Relaxed structures: La2PtAs2

Biaxial strain was applied to La2PtAs2 in the (0001) plane. Positive strain is tensile. Indices refer to the conventional cell of the ordered crystal (P63/mmc). The atoms and the rest of the lattice relaxed, so that the only stress is the imposed one.

La2PtAs2 (P63/mmc), relaxed in PBEsol (VASP):
{"group": "P6_3/mmc", "cell": {"a": 4.34, "c": 15.068}, "sites": [["As", "2a", 0, 0, 0], ["As", "2c", "1/3", "2/3", 0.25], ["La", "4f", "1/3", "2/3", 0.6177], ["Pt", "2b", 0, 0, 0.25]]}

La2PtAs2 (P63/mmc), relaxed in N12 (VASP):
{"group": "P6_3/mmc", "cell": {"a": 4.345, "c": 14.911}, "sites": [["As", "2a", 0, 0, 0], ["As", "2c", "1/3", "2/3", 0.25], ["La", "4f", "1/3", "2/3", 0.6185], ["Pt", "2b", 0, 0, 0.25]]}

La2PtAs2 (P63/mmc), -3% biaxial strain in the (0001) plane, relaxed in r2SCAN (VASP):
{"group": "P6_3/mmc", "cell": {"a": 4.244, "c": 15.818}, "sites": [["As", "2a", 0, 0, 0], ["As", "2c", "1/3", "2/3", 0.25], ["La", "4f", "1/3", "2/3", 0.6159], ["Pt", "2b", 0, 0, 0.25]]}

La2PtAs2 (P63/mmc), -3% biaxial strain in the (0001) plane, relaxed in PBEsol (VASP):
{"group": "P6_3/mmc", "cell": {"a": 4.209, "c": 15.607}, "sites": [["As", "2a", 0, 0, 0], ["As", "2c", "1/3", "2/3", 0.25], ["La", "4f", "1/3", "2/3", 0.6156], ["Pt", "2b", 0, 0, 0.25]]}

La2PtAs2 (P63/mmc), -3% biaxial strain in the (0001) plane, relaxed in N12 (VASP):
{"group": "P6_3/mmc", "cell": {"a": 4.214, "c": 15.454}, "sites": [["As", "2a", 0, 0, 0], ["As", "2c", "1/3", "2/3", 0.25], ["La", "4f", "1/3", "2/3", 0.6162], ["Pt", "2b", 0, 0, 0.25]]}

La2PtAs2 (P63/mmc), -1.5% biaxial strain in the (0001) plane, relaxed in r2SCAN (VASP):
{"group": "P6_3/mmc", "cell": {"a": 4.309, "c": 15.543}, "sites": [["As", "2a", 0, 0, 0], ["As", "2c", "1/3", "2/3", 0.25], ["La", "4f", "1/3", "2/3", 0.6173], ["Pt", "2b", 0, 0, 0.25]]}

La2PtAs2 (P63/mmc), -1.5% biaxial strain in the (0001) plane, relaxed in PBEsol (VASP):
{"group": "P6_3/mmc", "cell": {"a": 4.275, "c": 15.327}, "sites": [["As", "2a", 0, 0, 0], ["As", "2c", "1/3", "2/3", 0.25], ["La", "4f", "1/3", "2/3", 0.6168], ["Pt", "2b", 0, 0, 0.25]]}

La2PtAs2 (P63/mmc), -1.5% biaxial strain in the (0001) plane, relaxed in N12 (VASP):
{"group": "P6_3/mmc", "cell": {"a": 4.28, "c": 15.142}, "sites": [["As", "2a", 0, 0, 0], ["As", "2c", "1/3", "2/3", 0.25], ["La", "4f", "1/3", "2/3", 0.6179], ["Pt", "2b", 0, 0, 0.25]]}

La2PtAs2 (P63/mmc), +1.5% biaxial strain in the (0001) plane, relaxed in r2SCAN (VASP):
{"group": "P6_3/mmc", "cell": {"a": 4.441, "c": 15.144}, "sites": [["As", "2a", 0, 0, 0], ["As", "2c", "1/3", "2/3", 0.25], ["La", "4f", "1/3", "2/3", 0.6181], ["Pt", "2b", 0, 0, 0.25]]}

La2PtAs2 (P63/mmc), +1.5% biaxial strain in the (0001) plane, relaxed in PBEsol (VASP):
{"group": "P6_3/mmc", "cell": {"a": 4.405, "c": 14.852}, "sites": [["As", "2a", 0, 0, 0], ["As", "2c", "1/3", "2/3", 0.25], ["La", "4f", "1/3", "2/3", 0.6179], ["Pt", "2b", 0, 0, 0.25]]}

La2PtAs2 (P63/mmc), +1.5% biaxial strain in the (0001) plane, relaxed in N12 (VASP):
{"group": "P6_3/mmc", "cell": {"a": 4.41, "c": 14.696}, "sites": [["As", "2a", 0, 0, 0], ["As", "2c", "1/3", "2/3", 0.25], ["La", "4f", "1/3", "2/3", 0.6186], ["Pt", "2b", 0, 0, 0.25]]}

La2PtAs2 (P63/mmc), +3% biaxial strain in the (0001) plane, relaxed in r2SCAN (VASP):
{"group": "P6_3/mmc", "cell": {"a": 4.506, "c": 14.963}, "sites": [["As", "2a", 0, 0, 0], ["As", "2c", "1/3", "2/3", 0.25], ["La", "4f", "1/3", "2/3", 0.6182], ["Pt", "2b", 0, 0, 0.25]]}

La2PtAs2 (P63/mmc), +3% biaxial strain in the (0001) plane, relaxed in PBEsol (VASP):
{"group": "P6_3/mmc", "cell": {"a": 4.47, "c": 14.639}, "sites": [["As", "2a", 0, 0, 0], ["As", "2c", "1/3", "2/3", 0.25], ["La", "4f", "1/3", "2/3", 0.618], ["Pt", "2b", 0, 0, 0.25]]}

La2PtAs2 (P63/mmc), +3% biaxial strain in the (0001) plane, relaxed in N12 (VASP):
{"group": "P6_3/mmc", "cell": {"a": 4.475, "c": 14.485}, "sites": [["As", "2a", 0, 0, 0], ["As", "2c", "1/3", "2/3", 0.25], ["La", "4f", "1/3", "2/3", 0.6186], ["Pt", "2b", 0, 0, 0.25]]}

La2PtAs2 (P63/mmc), +3% biaxial strain in the (0001) plane, other dimensions held, relaxed in r2SCAN (VASP):
{"group": "P6_3/mmc", "cell": {"a": 4.506, "c": 15.331}, "sites": [["As", "2a", 0, 0, 0], ["As", "2c", "1/3", "2/3", 0.25], ["La", "4f", "1/3", "2/3", 0.6186], ["Pt", "2b", 0, 0, 0.25]]}

La2PtAs2 (P63/mmc), +3% biaxial strain in the (0001) plane, other dimensions held, relaxed in PBEsol (VASP):
{"group": "P6_3/mmc", "cell": {"a": 4.47, "c": 15.068}, "sites": [["As", "2a", 0, 0, 0], ["As", "2c", "1/3", "2/3", 0.25], ["La", "4f", "1/3", "2/3", 0.6185], ["Pt", "2b", 0, 0, 0.25]]}

La2PtAs2 (P63/mmc), +3% biaxial strain in the (0001) plane, other dimensions held, relaxed in N12 (VASP):
{"group": "P6_3/mmc", "cell": {"a": 4.475, "c": 14.909}, "sites": [["As", "2a", 0, 0, 0], ["As", "2c", "1/3", "2/3", 0.25], ["La", "4f", "1/3", "2/3", 0.6192], ["Pt", "2b", 0, 0, 0.25]]}
